Relaxed structures: P42/mnm TiO2(100) on Pa-3 MgSe2(100)

6 cells of TiO2(100) on 2 of MgSe2(100), with [010] along [011]; the film is strained by +2.7% and −0.7% in the plane and −0.9% along its normal. The learned potential PET-MAD placed the film on the substrate, for up to three pairs of terminations. DFT then relaxed up to 6 Å on each side of the interface, with the rest of the substrate held and the rest of the film rigid, and the same atoms of each slab alone.

The interface (24 Mg, 96 O, 48 Se and 48 Ti atoms), relaxed in r2SCAN+rVV10:
216
Lattice="6.4411 6.4411 0 -6.4411 6.4411 0 0 0 50.4" pbc="T T F"
Se -0.71 0.814 6.873
Se -2.513 4.031 6.869
Se 3.928 4.031 6.869
Se -0.71 7.255 6.873
Mg -0.119 3.251 7.8
Mg -3.104 6.468 7.8
Mg 3.337 6.468 7.8
Mg -0.119 9.692 7.8
Se 2.534 2.607 8.19
Se -5.755 5.831 8.193
Se 0.686 5.831 8.193
Se 2.534 9.049 8.19
Se -0.709 2.509 10.224
Se -2.512 5.727 10.225
Se 3.929 5.727 10.225
Se -0.709 8.95 10.224
Mg 3.185 3.2 10.816
Mg -6.407 6.424 10.82
Mg 0.034 6.424 10.82
Mg 3.185 9.642 10.816
Se 0.686 3.907 11.544
Se -3.907 7.127 11.544
Se 2.534 7.127 11.544
Se 0.686 10.348 11.544
Se -0.686 0.686 13.393
Se -2.534 3.907 13.393
Se 3.907 3.907 13.393
Se -0.686 7.127 13.393
Mg 0 3.22 14.079
Mg -3.22 6.441 14.079
Mg 3.22 6.441 14.079
Mg 0 9.662 14.079
Se 2.534 2.534 14.765
Se -5.755 5.755 14.765
Se 0.686 5.755 14.765
Se 2.534 8.976 14.765
Se -0.686 2.534 16.613
Se -2.534 5.755 16.613
Se 3.907 5.755 16.613
Se -0.686 8.976 16.613
Mg 0 0 17.299
Mg -3.22 3.22 17.299
Mg 3.22 3.22 17.299
Mg 0 6.441 17.299
Se 0.686 3.907 17.985
Se -3.907 7.127 17.985
Se 2.534 7.127 17.985
Se 0.686 10.348 17.985
Se -2.562 3.938 19.848
Se 3.893 3.896 19.81
Se -0.712 7.094 19.857
Se 5.76 7.116 19.852
Mg 0.033 3.219 20.465
Mg 3.214 6.421 20.482
Mg -0.01 9.661 20.487
Mg -3.257 6.467 20.589
Se 0.676 5.726 21.221
Se 2.511 8.971 21.192
Se 2.554 2.583 21.271
Se 0.656 12.195 21.273
Se -0.938 2.679 22.894
Se -0.683 8.825 22.935
Se 3.994 5.648 23.007
Se -2.72 5.844 23.402
Mg -0.225 0.277 23.772
Mg -0.039 6.36 23.791
Mg 3.107 9.693 23.823
Mg -2.904 9.729 24.148
Se -4.212 7.55 24.216
Se 2.607 7.065 24.254
Se 0.426 3.752 24.483
Se 0.586 10.076 24.491
O -0.5 1.041 25.737
O -2.617 3.374 25.744
O 2.872 4.446 25.773
O 0.309 6.71 25.772
O -1.766 8.892 25.86
O -4.815 5.348 26.01
Ti -1.019 2.636 26.529
Ti 2.143 6.014 26.612
Ti -0.175 8.24 26.6
Ti -5.279 6.951 26.718
Ti -3.225 4.812 26.826
Ti -2.199 10.349 26.994
O 1.812 7.832 27.448
O 0.722 2.437 27.478
O -1.393 4.627 27.494
O 3.879 5.783 27.519
O -3.51 6.76 27.509
O -0.364 10.036 27.575
O 1.2 5.098 27.997
O -0.946 7.319 28.111
O 4.466 8.337 28.053
O 0.148 12.633 28.131
O -3.111 9.424 28.198
O 2.331 10.445 28.163
Ti -0.499 5.534 28.832
Ti 4.858 6.676 28.928
Ti 2.634 8.645 28.918
Ti 1.508 3.307 28.973
Ti -2.677 7.582 29.019
Ti 0.473 10.861 29.041
O -0.091 3.834 29.815
O -2.227 5.956 29.83
O 3.157 7.044 29.831
O -4.414 8.086 29.828
O 0.983 9.166 29.83
O -1.179 11.334 29.831
O 0.468 6.511 30.337
O -0.624 1.139 30.356
O -2.761 3.274 30.365
O 2.58 4.355 30.354
O -4.922 5.424 30.364
O -1.708 8.644 30.369
Ti -1.085 2.817 31.236
Ti -3.232 4.964 31.236
Ti 2.136 6.037 31.236
Ti -5.379 7.111 31.236
Ti -0.011 8.184 31.236
Ti -2.159 10.331 31.236
O 0.613 2.371 32.127
O -1.534 4.519 32.127
O 3.834 5.592 32.127
O -3.681 6.665 32.127
O 1.687 7.739 32.127
O -0.46 9.886 32.127
O 1.149 5.057 32.618
O -0.998 7.204 32.618
O 4.37 8.277 32.618
O -3.145 9.351 32.618
O 2.223 10.424 32.618
O 0.076 12.571 32.618
Ti 1.598 3.354 33.509
Ti -0.549 5.501 33.509
Ti 4.818 6.574 33.509
Ti -2.696 7.648 33.509
Ti 2.671 8.721 33.509
Ti 0.524 10.868 33.509
O -0.101 3.799 34.401
O -2.248 5.946 34.401
O 3.12 7.02 34.401
O -4.395 8.093 34.401
O 0.973 9.167 34.401
O -1.174 11.314 34.401
O -0.636 1.115 34.89
O -2.783 3.262 34.89
O 2.584 4.335 34.89
O -4.93 5.409 34.89
O 0.437 6.482 34.89
O -1.71 8.629 34.89
Ti -1.085 2.817 35.782
Ti -3.232 4.964 35.782
Ti 2.136 6.037 35.782
Ti -5.379 7.111 35.782
Ti -0.011 8.184 35.782
Ti -2.159 10.331 35.782
O 0.613 2.371 36.673
O -1.534 4.519 36.673
O 3.834 5.592 36.673
O -3.681 6.665 36.673
O 1.687 7.739 36.673
O -0.46 9.886 36.673
O 1.149 5.057 37.164
O -0.998 7.204 37.164
O 4.37 8.277 37.164
O -3.145 9.351 37.164
O 2.223 10.424 37.164
O 0.076 12.571 37.164
Ti 1.598 3.354 38.055
Ti -0.549 5.501 38.055
Ti 4.818 6.574 38.055
Ti -2.696 7.648 38.055
Ti 2.671 8.721 38.055
Ti 0.524 10.868 38.055
O -0.059 3.846 38.955
O -2.206 5.993 38.955
O 3.162 7.066 38.955
O -4.353 8.14 38.955
O 1.015 9.213 38.955
O -1.132 11.361 38.955
O -0.604 1.155 39.456
O -2.751 3.302 39.456
O 2.617 4.376 39.456
O -4.898 5.449 39.456
O 0.469 6.523 39.456
O -1.677 8.67 39.456
Ti -1.123 2.795 40.337
Ti -3.27 4.942 40.337
Ti 2.098 6.015 40.337
Ti -5.417 7.089 40.337
Ti -0.049 8.162 40.337
Ti -2.196 10.309 40.337
O 0.687 2.444 41.217
O -1.46 4.591 41.217
O 3.908 5.664 41.217
O -3.607 6.738 41.217
O 1.761 7.811 41.217
O -0.386 9.959 41.217
O -1.918 1.984 41.781
O -4.065 4.131 41.781
O 1.302 5.204 41.781
O -6.212 6.278 41.781
O -0.845 7.351 41.781
O -2.992 9.498 41.781
Ti 1.53 3.284 42.581
Ti -0.617 5.431 42.581
Ti 4.75 6.505 42.581
Ti -2.764 7.578 42.581
Ti 2.603 8.652 42.581
Ti 0.456 10.799 42.581
O 0.108 4.011 43.523
O -2.039 6.158 43.523
O 3.328 7.231 43.523
O -4.187 8.305 43.523
O 1.181 9.378 43.523
O -0.966 11.525 43.523

The strained slab of P42/mnm TiO2(100) alone (96 O and 48 Ti atoms), relaxed in r2SCAN+rVV10:
144
Lattice="6.4411 6.4411 0 -6.4411 6.4411 0 0 0 32" pbc="T T F"
O -0.451 1.306 7.126
O -2.598 3.453 7.126
O 2.769 4.527 7.126
O -4.745 5.6 7.126
O 0.622 6.673 7.126
O -1.525 8.821 7.126
Ti -1.175 2.729 8.063
Ti -3.322 4.876 8.063
Ti 2.046 5.95 8.063
Ti -5.469 7.023 8.063
Ti -0.102 8.097 8.063
Ti -2.249 10.244 8.063
O 0.738 2.494 8.871
O -1.41 4.641 8.871
O 3.958 5.715 8.871
O -3.556 6.788 8.871
O 1.811 7.862 8.871
O -0.336 10.009 8.871
O 1.204 5.108 9.434
O -0.943 7.255 9.434
O 4.424 8.328 9.434
O -3.09 9.402 9.434
O 2.277 10.475 9.434
O 0.13 12.623 9.434
Ti 1.548 3.312 10.307
Ti -0.599 5.46 10.306
Ti 4.77 6.532 10.307
Ti -2.745 7.607 10.306
Ti 2.623 8.679 10.306
Ti 0.476 10.826 10.306
O -0.09 3.816 11.191
O -2.237 5.963 11.191
O 3.131 7.036 11.191
O -4.384 8.11 11.191
O 0.984 9.183 11.191
O -1.163 11.33 11.191
O -0.623 1.135 11.695
O -2.77 3.282 11.695
O 2.598 4.355 11.695
O -4.917 5.429 11.695
O 0.451 6.502 11.695
O -1.696 8.65 11.695
Ti -1.103 2.798 12.589
Ti -3.25 4.945 12.589
Ti 2.117 6.019 12.589
Ti -5.397 7.092 12.589
Ti -0.03 8.165 12.589
Ti -2.177 10.313 12.589
O 0.595 2.353 13.48
O -1.552 4.5 13.48
O 3.816 5.573 13.48
O -3.699 6.647 13.48
O 1.668 7.72 13.48
O -0.479 9.867 13.48
O 1.131 5.038 13.971
O -1.016 7.185 13.971
O 4.352 8.259 13.971
O -3.163 9.332 13.971
O 2.205 10.406 13.971
O 0.058 12.553 13.971
Ti 1.579 3.335 14.862
Ti -0.568 5.482 14.862
Ti 4.8 6.556 14.862
Ti -2.715 7.629 14.862
Ti 2.653 8.703 14.862
Ti 0.506 10.85 14.862
O -0.119 3.78 15.754
O -2.266 5.927 15.754
O 3.101 7.001 15.754
O -4.413 8.074 15.754
O 0.954 9.148 15.754
O -1.193 11.295 15.754
O -0.655 1.096 16.243
O -2.802 3.243 16.243
O 2.566 4.317 16.243
O -4.949 5.39 16.243
O 0.419 6.464 16.243
O -1.728 8.611 16.243
Ti -1.103 2.798 17.135
Ti -3.25 4.945 17.135
Ti 2.117 6.019 17.135
Ti -5.397 7.092 17.135
Ti -0.03 8.165 17.135
Ti -2.177 10.313 17.135
O 0.595 2.353 18.026
O -1.552 4.5 18.026
O 3.816 5.573 18.026
O -3.699 6.647 18.026
O 1.668 7.72 18.026
O -0.479 9.867 18.026
O 1.131 5.038 18.517
O -1.016 7.185 18.517
O 4.352 8.259 18.517
O -3.163 9.332 18.517
O 2.205 10.406 18.517
O 0.058 12.553 18.517
Ti 1.579 3.335 19.408
Ti -0.568 5.482 19.408
Ti 4.8 6.556 19.408
Ti -2.715 7.629 19.408
Ti 2.653 8.703 19.408
Ti 0.506 10.85 19.408
O -0.077 3.827 20.308
O -2.224 5.974 20.308
O 3.144 7.048 20.308
O -4.371 8.121 20.308
O 0.997 9.195 20.308
O -1.151 11.342 20.308
O -0.622 1.136 20.809
O -2.769 3.284 20.809
O 2.598 4.357 20.809
O -4.916 5.431 20.809
O 0.451 6.504 20.809
O -1.696 8.651 20.809
Ti -1.141 2.776 21.69
Ti -3.288 4.923 21.69
Ti 2.079 5.997 21.69
Ti -5.435 7.07 21.69
Ti -0.068 8.144 21.69
Ti -2.215 10.291 21.69
O 0.669 2.425 22.57
O -1.478 4.572 22.57
O 3.889 5.646 22.57
O -3.625 6.719 22.57
O 1.742 7.793 22.57
O -0.405 9.94 22.57
O -1.936 1.965 23.134
O -4.083 4.112 23.134
O 1.284 5.186 23.134
O -6.231 6.259 23.134
O -0.863 7.333 23.134
O -3.01 9.48 23.134
Ti 1.511 3.266 23.934
Ti -0.636 5.413 23.934
Ti 4.732 6.486 23.934
Ti -2.783 7.56 23.934
Ti 2.585 8.633 23.934
Ti 0.438 10.78 23.934
O 0.089 3.992 24.875
O -2.058 6.139 24.875
O 3.31 7.213 24.875
O -4.205 8.286 24.875
O 1.163 9.36 24.875
O -0.984 11.507 24.875
